Relaxed structures from a DFT study of the intrinsic stacking fault on (111) in a random zinc-blende Ga0.25In0.75As alloy

They can include metastable forms and reference structures, such as a clean host or a free molecule. Learned potentials proposed many of the starting structures, and made any amorphous part.

The alloy (72 As, 18 Ga and 54 In atoms), relaxed in r2SCAN:
144
Lattice="12.7196 -7.3436 0 0 14.6873 0 -2.1199 1.2239 20.7927" pbc="T T T"
In 6.371 -1.196 0.352
In 10.566 -1.165 0.426
In 4.307 2.458 0.413
Ga 8.491 2.537 0.436
In 8.449 9.72 0.42
In 2.078 13.442 0.409
In -0.03 2.412 0.475
In 12.649 2.495 0.48
In 2.211 6.142 0.455
Ga 6.44 6.115 0.518
Ga 10.488 6.069 0.502
In 4.286 9.724 0.453
As 8.565 2.519 2.941
As 6.382 -1.289 2.998
As 4.3 2.445 3.041
As 10.441 6.07 3.018
As 6.379 6.244 3.031
As 2.097 13.457 3.048
As 10.611 -1.26 3.064
As 0.033 2.46 3.099
As 2.271 6.22 3.102
As 4.215 9.642 3.105
As 8.484 9.636 3.063
As -0.14 9.89 3.11
Ga 10.535 3.719 3.843
In 4.263 -0.027 3.905
In 8.484 0.042 3.877
In 2.188 3.719 3.938
In 6.415 3.74 3.898
Ga 4.322 7.318 3.947
Ga 8.452 7.321 3.904
In 0.022 7.377 3.903
In 6.358 10.921 3.928
In 2.101 10.993 3.941
In -0.092 14.654 3.912
In 10.571 -3.735 3.976
As 10.537 3.701 6.322
As 8.479 7.456 6.418
As 4.232 -0.036 6.522
As 8.445 -0.012 6.506
As 6.298 3.732 6.549
As 4.385 7.249 6.46
As 0.016 7.319 6.515
As 10.598 -3.809 6.62
As -0.126 0.085 6.551
As 2.262 3.746 6.565
As 6.347 10.854 6.552
As 2.099 11.014 6.566
In 10.597 1.258 7.325
In 8.474 4.983 7.348
Ga 6.383 8.501 7.29
In 8.449 -2.493 7.411
In 2.113 1.246 7.398
In 6.329 1.244 7.443
In 0.027 4.854 7.406
Ga 4.293 4.901 7.361
In 2.204 8.508 7.351
Ga 10.535 8.523 7.373
In 4.269 12.196 7.44
In -0.08 12.266 7.359
As 6.341 8.525 9.774
As 4.279 4.745 9.855
As 10.578 8.433 9.875
As 8.342 -2.368 10.036
As 2.232 1.264 10.03
As 10.61 1.265 9.958
As -0.021 4.887 10.023
As 8.598 4.96 9.988
As 2.124 8.556 9.978
As -0.082 12.327 9.999
As 4.343 -2.4 10.067
As 6.288 1.183 10.088
In -0.018 2.388 10.803
Ga 4.263 2.425 10.797
In 2.189 6.064 10.843
In 6.355 6.095 10.779
Ga 10.607 6.12 10.828
In 4.271 9.772 10.85
In 8.45 9.77 10.75
In 2.139 -1.221 10.889
Ga 6.329 -1.181 10.876
In 10.549 -1.195 10.858
In 8.477 2.478 10.862
In 0.008 9.852 10.898
As 6.367 -1.213 13.342
As 4.258 2.437 13.278
As 10.593 6.035 13.327
As -0.001 2.412 13.429
As 6.215 6.197 13.42
As 8.431 9.783 13.385
As 10.615 -1.175 13.482
As 8.609 2.566 13.486
As 2.22 6.17 13.48
As 4.112 9.714 13.5
As 0.023 9.947 13.548
As 2.142 13.326 13.521
In 8.457 7.305 14.233
In 10.577 -3.68 14.288
In 4.251 0.001 14.327
In 8.457 0.069 14.326
In 2.159 3.66 14.299
In 6.351 3.699 14.275
Ga 10.644 3.734 14.267
In 0.051 7.42 14.315
Ga 4.216 7.361 14.282
Ga 2.138 10.998 14.336
In 6.279 11.006 14.294
In -0.007 14.626 14.326
As 10.625 3.743 16.749
As 4.257 7.281 16.744
As 2.26 11.085 16.817
As 10.546 -3.663 16.912
As 2.154 3.524 16.941
As 6.34 3.538 16.912
As 8.472 7.34 16.857
As 0.017 7.359 16.932
As 6.229 11.086 16.933
As 4.256 0.02 17.006
As 0.109 0.08 16.96
As 8.321 0.102 16.961
Ga 4.231 -2.388 17.729
In 10.565 1.283 17.729
In 2.208 8.593 17.729
In 0.069 12.251 17.721
In 8.408 -2.397 17.774
Ga 2.173 1.192 17.758
Ga 6.295 1.248 17.813
In 0.017 4.856 17.761
In 4.261 4.866 17.812
In 8.452 4.875 17.764
In 6.32 8.561 17.76
In 10.59 8.554 17.824
As 4.242 -2.451 20.223
As 2.087 1.23 20.234
As 6.351 1.427 20.307
As 8.446 -2.435 20.394
As 10.635 1.255 20.374
As -0.001 4.878 20.39
As 8.37 4.97 20.422
As 6.35 8.427 20.422
As 2.326 8.466 20.374
As 0.006 12.176 20.36
As 4.36 4.995 20.471
As 10.406 8.461 20.463

The alloy (72 As, 18 Ga and 54 In atoms), relaxed in r2SCAN:
144
Lattice="12.7196 -7.3436 0 0 14.6873 0 0 -2.4479 20.7918" pbc="T T T"
In 6.412 -1.198 0.347
In 8.463 -4.845 0.404
In 2.11 -1.259 0.413
Ga 10.597 -1.099 0.445
In 2.052 6.179 0.448
In 4.19 9.793 0.415
In 12.703 -4.856 0.48
In 4.339 2.435 0.453
Ga 8.554 2.426 0.472
Ga 12.618 2.406 0.512
In 10.594 6.032 0.456
In 6.39 6.054 0.502
As 10.675 -1.126 2.947
As 8.484 -4.952 3.04
As 6.418 -1.215 2.988
As 12.57 2.408 3.022
As 8.501 2.568 3.001
As 2.168 -1.209 3.051
As 0.012 2.405 3.107
As 4.392 2.53 3.098
As 6.321 5.962 3.141
As 10.614 5.96 3.091
As 1.973 6.218 3.087
As 4.214 9.789 3.05
Ga 12.658 0.056 3.842
In 6.367 -3.673 3.908
In 10.598 -3.614 3.874
In 4.313 0.034 3.935
In 8.519 0.078 3.896
Ga 6.445 3.628 3.943
Ga 10.57 3.641 3.904
In 2.152 3.708 3.899
In 8.476 7.245 3.934
In 4.204 7.322 3.946
In 2.033 10.999 3.908
In 12.714 -7.421 3.985
As 12.66 0.031 6.32
As 10.596 3.778 6.42
As 6.343 -3.699 6.524
As 10.568 -3.681 6.505
As 8.412 0.059 6.546
As 2.148 3.649 6.512
As 6.509 3.57 6.46
As 1.993 11.107 6.548
As 0.008 -0.142 6.626
As 4.386 0.068 6.562
As 8.469 7.178 6.558
As 4.214 7.345 6.569
In 10.591 1.307 7.345
Ga 8.502 4.825 7.297
In 0.004 4.93 7.316
In 10.573 -6.166 7.405
In 4.227 -2.425 7.411
In 8.448 -2.428 7.438
In 2.155 1.183 7.403
Ga 6.411 1.228 7.369
In 4.333 4.838 7.352
Ga 12.652 4.848 7.376
In 6.389 8.526 7.43
In 2.037 8.601 7.36
As 8.456 4.856 9.785
As 6.395 1.078 9.863
As 12.692 4.762 9.877
As 0.013 4.942 9.946
As 10.46 -6.042 10.032
As 4.344 -2.403 10.039
As 2.103 1.217 10.021
As 10.712 1.293 9.986
As 4.25 4.888 9.979
As 2.035 8.662 10
As 8.404 -2.485 10.081
As 6.461 8.617 10.059
In 12.67 -4.864 10.84
In 2.092 -1.282 10.809
Ga 6.381 -1.245 10.796
In 10.596 -1.193 10.844
In 8.472 2.426 10.793
In 10.567 6.097 10.761
Ga 0.003 9.794 10.829
Ga 8.447 -4.851 10.865
In 4.306 2.399 10.852
In 6.39 6.107 10.866
In 2.132 6.182 10.889
In 4.261 9.796 10.886
As 8.489 -4.886 13.33
As 6.376 -1.238 13.276
As 12.716 2.358 13.327
As 2.106 -1.271 13.435
As 8.335 2.518 13.438
As 10.553 6.093 13.4
As 10.738 -1.114 13.463
As 0.019 2.493 13.462
As 4.336 2.498 13.492
As 6.237 6.042 13.522
As 2.153 6.266 13.538
As 4.277 9.647 13.517
Ga 0.054 7.394 14.239
In 12.689 -7.343 14.29
In 6.381 -3.669 14.331
In 10.583 -3.608 14.301
In 4.268 -0.02 14.286
In 8.483 0.009 14.262
In 10.581 3.615 14.263
In 2.159 3.745 14.324
Ga 6.332 3.685 14.305
Ga 4.254 7.327 14.347
In 8.41 7.343 14.299
In 2.127 10.936 14.322
As 0.035 7.399 16.714
As 6.36 3.61 16.77
As 4.36 7.426 16.831
As 12.655 -7.307 16.915
As 10.449 -3.571 16.933
As 4.256 -0.157 16.925
As 8.479 -0.165 16.896
As 10.601 3.643 16.892
As 2.101 3.687 16.944
As 8.363 7.446 16.938
As 6.391 -3.643 17.011
As 2.252 11.073 16.956
In 4.287 4.929 17.727
In 8.442 4.915 17.725
Ga 6.343 8.638 17.719
In 10.534 -6.034 17.825
Ga 4.303 -2.481 17.761
Ga 8.45 -2.445 17.834
In 12.654 -2.373 17.753
In 10.595 1.148 17.763
In 2.138 1.184 17.781
In 6.389 1.151 17.752
In 2.15 8.566 17.76
In 0.026 12.242 17.766
As 4.238 -2.462 20.241
As 6.313 8.578 20.204
As 8.59 -2.358 20.353
As 12.601 -2.349 20.416
As 6.549 1.138 20.389
As 10.604 1.079 20.424
As 2.163 1.235 20.414
As 4.263 4.859 20.366
As 8.49 4.894 20.367
As 12.684 4.908 20.387
As 1.925 8.455 20.411
As 10.599 -5.907 20.46

The alloy (72 As, 18 Ga and 54 In atoms), relaxed in r2SCAN:
144
Lattice="12.7196 -7.3436 0 0 14.6873 0 2.1199 1.2239 20.7932" pbc="T T T"
In 6.294 -1.241 0.359
In 10.604 -1.157 0.416
In 4.217 2.399 0.425
In 8.536 2.472 0.401
In 2.108 6.176 0.435
In 8.474 9.729 0.447
In 4.188 9.855 0.434
In 12.727 -4.975 0.479
Ga 12.736 2.556 0.485
In 6.455 6.144 0.489
Ga 10.672 6.108 0.508
Ga 2.039 13.419 0.464
As 10.617 -1.27 3.049
As 6.329 -1.238 3.006
As 8.541 2.452 3.032
As 12.81 2.539 2.975
As 10.618 6.249 3.025
As 1.982 13.422 2.991
As 12.739 -5.05 3.106
As 4.28 2.447 3.059
As 2.139 6.08 3.072
As 6.51 6.214 3.125
As 8.431 9.64 3.102
As 4.109 9.894 3.074
Ga 2.075 11.077 3.834
In 10.586 -3.77 3.916
In 4.159 -0.033 3.907
In 8.478 -0.018 3.903
In 12.737 0.051 3.89
In 6.424 3.706 3.934
In 10.648 3.752 3.909
Ga 12.704 7.312 3.9
In 4.264 7.389 3.9
In 6.332 10.998 3.944
In 2.118 3.605 3.986
Ga 8.562 7.318 3.952
As 2.067 11.05 6.315
As 12.723 7.447 6.416
As 10.588 -3.839 6.545
As 8.461 -0.035 6.521
As 12.692 -0.01 6.517
As 4.121 0.089 6.546
As 8.629 7.249 6.465
As 4.259 7.329 6.513
As 2.13 3.536 6.627
As 6.501 3.745 6.563
As 10.534 3.733 6.557
As 6.34 11.018 6.567
In 12.717 4.977 7.347
Ga 10.626 8.497 7.293
In 2.122 8.61 7.329
In 8.515 -2.493 7.435
In 12.69 -2.497 7.404
Ga 2.058 1.176 7.365
In 10.564 1.241 7.437
In 6.352 1.25 7.41
In 4.274 4.864 7.407
Ga 8.529 4.902 7.368
In 6.448 8.511 7.353
In 4.162 12.271 7.357
As 10.574 8.522 9.779
As 2.091 1.087 9.866
As 8.511 4.746 9.864
As 12.575 -2.371 10.032
As 6.468 1.267 10.039
As 4.221 4.892 10.023
As 12.83 4.957 9.988
As 2.127 8.61 9.96
As 6.362 8.553 9.981
As 4.153 12.324 9.993
As 8.583 -2.402 10.062
As 10.522 1.182 10.084
In 12.685 -4.92 10.748
In 4.212 2.39 10.791
Ga 8.504 2.427 10.807
In 2.066 6.145 10.848
In 10.589 6.093 10.792
Ga 2.123 13.461 10.816
In 6.377 -1.225 10.874
Ga 10.566 -1.18 10.877
In 12.71 2.476 10.862
In 6.427 6.066 10.864
In 4.248 9.85 10.896
In 8.505 9.773 10.858
As 10.608 -1.205 13.345
As 8.511 2.44 13.291
As 2.117 13.373 13.31
As 12.669 -4.911 13.383
As 4.231 2.408 13.414
As 10.455 6.195 13.437
As 6.387 -1.37 13.502
As 12.855 2.559 13.486
As 2.143 6.157 13.472
As 6.464 6.165 13.505
As 8.349 9.717 13.512
As 4.269 9.94 13.544
In 12.707 7.297 14.228
Ga 2.173 11.074 14.248
In 10.521 -3.674 14.288
In 4.24 -0.07 14.291
In 8.479 0 14.327
In 12.713 0.06 14.323
In 6.39 3.639 14.294
In 2.093 3.656 14.286
In 10.61 3.698 14.303
In 4.285 7.416 14.324
Ga 8.457 7.368 14.308
Ga 6.37 11.002 14.347
As 2.159 11.086 16.727
As 8.489 7.299 16.774
As 6.473 11.101 16.832
As 10.465 -3.59 16.926
As 4.348 0.067 16.918
As 6.363 3.486 16.936
As 10.609 3.53 16.944
As 2.053 3.666 16.91
As 12.734 7.327 16.851
As 4.231 7.355 16.943
As 8.463 0.012 17.007
As 12.577 0.087 16.957
Ga 8.46 -2.393 17.73
In 8.474 4.839 17.741
In 6.411 8.61 17.736
In 10.597 8.574 17.73
In 12.647 -2.408 17.794
In 2.142 1.193 17.813
Ga 6.368 1.162 17.802
Ga 10.528 1.201 17.773
In 4.242 4.845 17.751
In 12.743 4.874 17.795
In 2.075 8.655 17.753
In 4.278 12.273 17.755
As 8.475 -2.486 20.222
As 10.561 1.238 20.245
As 6.173 1.126 20.305
As 12.734 -2.442 20.418
As 4.209 4.909 20.376
As 8.476 4.903 20.371
As 10.788 8.467 20.374
As 6.417 8.593 20.378
As 2.121 8.797 20.409
As 4.124 12.311 20.413
As 12.849 4.982 20.464
As 2.116 15.775 20.458

The alloy (72 As, 18 Ga and 54 In atoms), relaxed in r2SCAN:
144
Lattice="12.7196 -7.3436 0 0 14.6873 0 0 -2.4479 20.791" pbc="T T T"
In 4.203 -2.432 0.372
In 8.464 -2.399 0.361
In 12.691 -2.376 0.449
In 2.117 1.164 0.429
In 6.428 1.275 0.384
In 6.372 8.546 0.394
Ga 10.6 1.294 0.469
Ga 8.536 4.819 0.48
Ga 12.634 4.834 0.452
In 4.316 4.894 0.485
In 10.59 8.472 0.463
In 2.039 8.596 0.464
As 12.569 4.82 2.942
As 4.195 -2.437 3.018
As 8.455 -2.375 3.002
As 6.384 1.342 3.032
As 10.694 1.296 2.997
As 8.503 4.727 2.995
As 6.365 8.558 3.025
As 10.586 -6.113 3.089
As 2.091 1.204 3.063
As 4.426 4.816 3.127
As 0.018 5.062 3.087
As 2.032 8.495 3.1
In 12.687 -7.427 3.948
In 6.352 -3.658 3.901
In 10.595 -3.606 3.902
In 4.28 0.04 3.93
In 8.517 0.088 3.922
Ga 12.686 0.063 3.871
Ga 6.458 3.629 3.931
Ga 10.588 3.649 3.856
In 2.154 3.703 3.894
In 8.472 7.231 3.891
In 4.242 7.317 3.942
In 2.028 11.014 3.901
As 12.663 0.037 6.353
As 10.602 3.797 6.393
As 6.347 -3.698 6.524
As 10.569 -3.696 6.534
As 6.508 3.579 6.46
As 2.133 3.652 6.516
As 8.456 7.159 6.529
As 2.001 11.129 6.549
As 0.007 -0.151 6.603
As 4.388 0.079 6.563
As 8.416 0.065 6.573
As 4.215 7.351 6.572
In 12.717 -2.412 7.341
In 10.594 1.33 7.349
In 4.324 4.841 7.349
Ga 8.504 4.822 7.297
In 10.564 -6.192 7.392
In 4.238 -2.414 7.413
In 8.45 -2.429 7.449
In 2.147 1.183 7.394
Ga 6.411 1.237 7.373
Ga 12.653 4.851 7.375
In 6.394 8.524 7.424
In 2.043 8.619 7.361
As 8.459 4.852 9.783
As 6.392 1.079 9.866
As 12.692 4.762 9.876
As 10.456 -6.053 10.023
As 4.351 -2.402 10.041
As 2.098 1.216 10.012
As 10.713 1.299 9.991
As 0.012 4.937 9.968
As 4.243 4.887 9.977
As 2.039 8.665 10.002
As 8.405 -2.489 10.092
As 6.465 8.615 10.051
In 12.664 -4.877 10.842
In 2.096 -1.281 10.798
Ga 6.384 -1.242 10.805
In 8.469 2.426 10.798
In 10.567 6.094 10.766
Ga 0.007 9.797 10.832
Ga 8.449 -4.86 10.868
In 10.595 -1.189 10.853
In 4.301 2.398 10.85
In 6.388 6.106 10.853
In 2.131 6.186 10.897
In 4.267 9.796 10.884
As 8.488 -4.894 13.334
As 6.384 -1.23 13.286
As 0 9.711 13.329
As 2.119 -1.26 13.422
As 8.332 2.528 13.441
As 10.554 6.102 13.404
As 10.737 -1.109 13.475
As 0.018 2.482 13.465
As 4.335 2.505 13.488
As 6.229 6.052 13.506
As 2.148 6.275 13.547
As 4.281 9.655 13.514
In 12.702 -7.357 14.299
In 6.385 -3.666 14.332
In 10.583 -3.613 14.298
In 4.274 -0.012 14.291
In 8.487 0.022 14.278
In 10.582 3.623 14.255
In 2.155 3.746 14.315
Ga 6.328 3.702 14.294
Ga 4.253 7.335 14.348
In 8.402 7.332 14.307
Ga 0.05 7.407 14.253
In 2.134 10.951 14.31
As 0.029 7.411 16.732
As 6.351 3.634 16.756
As 4.359 7.429 16.834
As 12.68 -7.352 16.926
As 10.448 -3.606 16.929
As 8.484 -0.153 16.913
As 4.266 -0.15 16.933
As 10.606 3.643 16.883
As 2.095 3.677 16.935
As 8.349 7.404 16.949
As 2.268 11.089 16.939
As 6.397 -3.651 17.014
In 12.645 -2.381 17.718
In 6.387 1.187 17.733
In 4.266 4.934 17.721
In 2.158 8.594 17.744
Ga 6.348 8.631 17.727
In 10.54 -6.092 17.78
Ga 4.319 -2.476 17.759
Ga 8.456 -2.45 17.808
In 2.142 1.183 17.786
In 10.592 1.173 17.791
In 8.449 4.876 17.758
In 0.036 12.197 17.796
As 4.29 -2.415 20.229
As 6.339 8.565 20.202
As 8.618 -2.348 20.293
As 10.6 -6.174 20.393
As 12.569 -2.336 20.36
As 2.128 1.231 20.414
As 6.506 1.318 20.358
As 8.477 4.703 20.404
As 12.71 4.715 20.422
As 4.189 4.913 20.353
As 1.966 8.628 20.387
As 10.591 1.205 20.457

The alloy (72 As, 18 Ga and 54 In atoms), relaxed in r2SCAN:
144
Lattice="12.7196 -7.3436 0 0 14.6873 0 2.1199 1.2239 20.7936" pbc="T T T"
In 8.466 -2.416 0.357
In 12.693 -2.409 0.44
In 2.096 1.164 0.426
In 6.413 1.256 0.382
Ga 10.584 1.296 0.405
In 4.273 4.905 0.449
Ga 8.549 4.899 0.446
In 6.413 8.544 0.448
In 4.196 12.245 0.391
Ga 12.689 4.876 0.499
In 10.589 8.446 0.493
In 2.056 8.634 0.456
As 10.574 1.273 2.889
As 8.509 5.016 2.939
As 8.46 -2.473 2.996
As 6.3 1.221 3.022
As 12.821 4.96 3.018
As 4.153 12.167 3.048
As 12.704 -2.439 3.075
As 1.969 1.141 3.065
As 4.199 4.885 3.078
As 10.618 8.389 3.14
As 6.544 8.491 3.1
As 2.135 8.722 3.089
In 10.579 -3.759 3.904
In 4.157 -0.028 3.939
In 8.476 0.005 3.859
In 12.699 0.065 3.887
In 6.411 3.716 3.887
In 10.624 3.732 3.865
Ga 8.555 7.279 3.943
Ga 12.709 7.298 3.929
In 4.279 7.382 3.897
In 6.344 10.984 3.936
Ga 2.098 11.071 3.859
In 2.079 3.605 3.983
As 2.074 11.055 6.344
As 12.722 7.455 6.444
As 10.576 -3.848 6.541
As 8.479 -0.027 6.491
As 12.681 -0.016 6.521
As 10.526 3.728 6.53
As 6.511 3.751 6.532
As 8.61 7.234 6.469
As 4.252 7.328 6.517
As 4.133 0.104 6.578
As 2.123 3.528 6.631
As 6.336 11.02 6.567
In 12.706 4.974 7.347
Ga 10.612 8.491 7.295
In 2.114 8.607 7.332
In 8.512 -2.483 7.42
In 12.68 -2.506 7.404
Ga 2.06 1.178 7.392
In 10.566 1.248 7.443
In 6.378 1.262 7.399
In 4.277 4.856 7.389
Ga 8.528 4.894 7.369
In 6.438 8.513 7.358
In 4.169 12.28 7.376
As 10.571 8.524 9.782
As 2.096 1.09 9.888
As 8.515 4.744 9.863
As 8.584 -2.396 10.049
As 12.578 -2.375 10.031
As 6.48 1.272 10.03
As 4.225 4.888 10.007
As 12.829 4.958 9.99
As 2.128 8.609 9.963
As 6.361 8.56 9.985
As 4.16 12.33 10.012
As 10.525 1.186 10.087
In 12.682 -4.921 10.759
In 4.225 2.392 10.795
Ga 8.508 2.428 10.811
In 2.071 6.141 10.841
In 6.426 6.067 10.849
In 10.588 6.095 10.793
Ga 2.123 13.461 10.828
In 6.386 -1.215 10.881
Ga 10.568 -1.182 10.867
In 12.713 2.477 10.865
In 8.505 9.782 10.855
In 4.246 9.852 10.905
As 10.606 -1.216 13.332
As 8.509 2.437 13.294
As 2.116 13.373 13.325
As 12.666 -4.918 13.395
As 4.243 2.412 13.418
As 10.446 6.193 13.438
As 6.398 -1.364 13.51
As 12.851 2.555 13.488
As 2.142 6.153 13.465
As 6.454 6.17 13.488
As 8.345 9.719 13.508
As 4.263 9.942 13.554
In 12.699 7.288 14.242
In 10.517 -3.677 14.293
In 4.249 -0.065 14.297
In 8.499 0.001 14.337
In 12.707 0.05 14.311
In 2.097 3.654 14.282
In 6.4 3.656 14.297
In 10.607 3.696 14.299
In 4.279 7.416 14.324
Ga 8.444 7.368 14.297
Ga 6.37 11.006 14.346
Ga 2.164 11.072 14.262
As 2.147 11.081 16.742
As 8.472 7.305 16.76
As 6.479 11.11 16.831
As 10.466 -3.587 16.932
As 4.386 0.086 16.924
As 12.578 0.068 16.944
As 6.402 3.525 16.939
As 10.617 3.533 16.939
As 2.078 3.668 16.907
As 12.727 7.32 16.867
As 4.232 7.357 16.945
As 8.512 0.022 17.019
Ga 8.463 -2.383 17.738
In 2.061 8.631 17.738
In 6.402 8.622 17.736
In 10.573 8.574 17.71
In 4.276 12.281 17.724
In 12.662 -2.425 17.786
In 2.151 1.189 17.778
Ga 6.432 1.197 17.765
Ga 10.572 1.22 17.801
In 4.263 4.849 17.756
In 8.516 4.866 17.771
In 12.729 4.866 17.821
As 8.453 -2.46 20.22
As 6.393 1.247 20.237
As 10.724 1.311 20.277
As 10.605 8.414 20.343
As 12.716 -2.529 20.402
As 14.707 1.326 20.384
As 4.239 4.885 20.377
As 8.628 4.997 20.405
As 6.332 8.614 20.372
As 4.088 12.32 20.361
As 2.103 15.74 20.402
As 12.738 4.914 20.493

The alloy (72 As, 18 Ga and 54 In atoms), relaxed in r2SCAN:
144
Lattice="12.7196 -7.3436 0 0 14.6873 0 -2.1199 1.2239 20.7941" pbc="T T T"
In 8.466 -2.416 0.38
In 2.118 1.179 0.427
In 6.421 1.265 0.367
Ga 10.583 1.311 0.431
In -0.034 4.933 0.44
In 4.288 4.945 0.446
In 4.213 12.244 0.351
Ga 12.649 4.841 0.463
Ga 8.552 4.891 0.489
In 6.373 8.52 0.455
In 10.559 8.47 0.452
In 2.095 8.59 0.483
As 10.598 1.368 2.93
As 8.446 -2.439 3.027
As 6.343 1.278 3.004
As 8.588 4.973 3.01
As -0.088 12.157 2.958
As 4.247 12.21 2.991
As 2.078 1.219 3.061
As -0.043 4.884 3.072
As 4.269 5.024 3.081
As 6.379 8.401 3.115
As 2.298 8.474 3.121
As 10.438 8.494 3.082
Ga 10.584 3.707 3.793
In 4.241 -0.015 3.899
In 8.49 0.054 3.876
In 2.152 3.714 3.933
In 6.411 3.746 3.919
Ga 8.463 7.308 3.931
In 0.005 7.391 3.863
In 6.351 10.924 3.92
In 2.104 10.987 3.892
In -0.086 14.642 3.91
In 10.543 -3.721 3.966
Ga 4.322 7.304 3.983
As 10.56 3.694 6.294
As 8.475 7.454 6.446
As 4.236 -0.032 6.523
As 8.464 -0.022 6.512
As 0 7.332 6.49
As 4.372 7.253 6.497
As 2.093 11.03 6.532
As 10.599 -3.815 6.617
As -0.114 0.092 6.556
As 2.26 3.749 6.567
As 6.297 3.733 6.571
As 6.341 10.842 6.552
In 10.6 1.268 7.338
In 8.492 4.97 7.342
In 2.182 8.527 7.341
Ga 6.376 8.497 7.317
In 8.447 -2.505 7.41
In 6.341 1.238 7.439
In 2.121 1.252 7.407
In 0.022 4.866 7.389
Ga 4.288 4.902 7.381
Ga 10.539 8.52 7.378
In 4.266 12.195 7.426
In -0.078 12.27 7.358
As 6.337 8.527 9.797
As 4.274 4.747 9.872
As 10.58 8.435 9.879
As 8.336 -2.375 10.035
As 2.234 1.272 10.036
As 10.608 1.269 9.966
As -0.022 4.893 10.007
As 8.602 4.958 9.986
As 2.114 8.564 9.971
As -0.082 12.33 9.998
As 4.34 -2.4 10.054
As 6.288 1.181 10.086
In 10.546 -1.2 10.844
In -0.017 2.397 10.799
Ga 4.268 2.425 10.807
In 2.181 6.073 10.843
In 6.359 6.091 10.79
Ga 10.609 6.121 10.83
In 8.452 9.766 10.764
In 2.142 -1.216 10.88
Ga 6.325 -1.184 10.871
In 8.473 2.479 10.865
In 4.26 9.777 10.854
In 0.007 9.857 10.905
As 6.372 -1.218 13.336
As 4.271 2.433 13.29
As 10.603 6.032 13.329
As 0.009 2.411 13.424
As 6.22 6.191 13.434
As 8.439 9.771 13.4
As 10.621 -1.193 13.466
As 8.616 2.559 13.487
As 2.215 6.173 13.482
As 4.107 9.718 13.505
As 2.16 13.328 13.509
As 0.028 9.945 13.553
In 10.587 -3.69 14.295
In 4.264 -0.002 14.339
In 8.47 0.056 14.31
In 2.166 3.66 14.295
In 6.366 3.693 14.293
Ga 10.649 3.73 14.264
In 8.466 7.292 14.251
In 0.036 7.416 14.317
Ga 4.212 7.363 14.281
Ga 2.133 11.012 14.341
In 6.281 11.004 14.289
In 0.011 14.622 14.312
As 10.622 3.739 16.747
As 4.233 7.298 16.741
As 2.236 11.119 16.824
As 10.559 -3.676 16.921
As 0.139 0.078 16.943
As 8.338 0.077 16.942
As 2.158 3.529 16.938
As 6.359 3.525 16.932
As 8.485 7.327 16.878
As -0.024 7.358 16.935
As 6.226 11.089 16.928
As 4.272 0.017 17.023
Ga 4.23 -2.392 17.738
In 2.159 8.621 17.678
In 6.32 8.564 17.721
In 0.032 12.268 17.749
In 8.416 -2.417 17.768
Ga 2.192 1.199 17.757
Ga 6.332 1.217 17.809
In 10.537 1.295 17.759
In 0.025 4.858 17.766
In 4.271 4.87 17.776
In 8.469 4.862 17.797
In 10.63 8.534 17.809
As 2.161 1.252 20.223
As 4.229 12.21 20.222
As 6.494 1.308 20.289
As 2.093 8.611 20.3
As 8.471 -2.511 20.379
As 10.47 1.336 20.412
As 0.012 4.904 20.39
As 4.391 5.007 20.413
As 6.341 8.401 20.359
As 10.584 8.398 20.439
As -0.152 12.292 20.393
As 8.47 4.904 20.461
